Relaxed crystal structures

ZrTiF6 (Fm-3m), relaxed in PBE:
{"group": "Fm-3m", "cell": {"a": 8.229}, "sites": [["Zr", "4a", 0, 0, 0], ["Ti", "4b", 0.5, 0.5, 0.5], ["F", "24e", 0.2498, 0, 0]]}

ScZrF6 (Fm-3m), relaxed in PBE:
{"group": "Fm-3m", "cell": {"a": 8.315}, "sites": [["Zr", "4a", 0, 0, 0], ["Sc", "4b", 0.5, 0.5, 0.5], ["F", "24e", 0.2511, 0, 0]]}

BeZrF6 (Fm-3m), relaxed in PBE:
{"group": "Fm-3m", "cell": {"a": 7.582}, "sites": [["Zr", "4a", 0, 0, 0], ["Be", "4b", 0.5, 0.5, 0.5], ["F", "24e", 0.2666, 0, 0]]}

ZrNbF6 (Fm-3m), relaxed in PBE:
{"group": "Fm-3m", "cell": {"a": 8.437}, "sites": [["Zr", "4a", 0, 0, 0], ["Nb", "4b", 0.5, 0.5, 0.5], ["F", "24e", 0.2426, 0, 0]]}

AlZrF6 (Fm-3m), relaxed in PBE:
{"group": "Fm-3m", "cell": {"a": 7.926}, "sites": [["Zr", "4a", 0, 0, 0], ["Al", "4b", 0.5, 0.5, 0.5], ["F", "24e", 0.2695, 0, 0]]}

YAlF6 (Fm-3m), no spin, relaxed in PBE:
{"group": "Fm-3m", "cell": {"a": 8.022}, "sites": [["Y", "4a", 0, 0, 0], ["Al", "4b", 0.5, 0.5, 0.5], ["F", "24e", 0.2722, 0, 0]]}

ZrBeB6 (Fm-3m), relaxed in PBE:
{"group": "Fm-3m", "cell": {"a": 8.169}, "sites": [["Zr", "4a", 0, 0, 0], ["Be", "4b", 0.5, 0.5, 0.5], ["B", "24e", 0.2951, 0, 0]]}
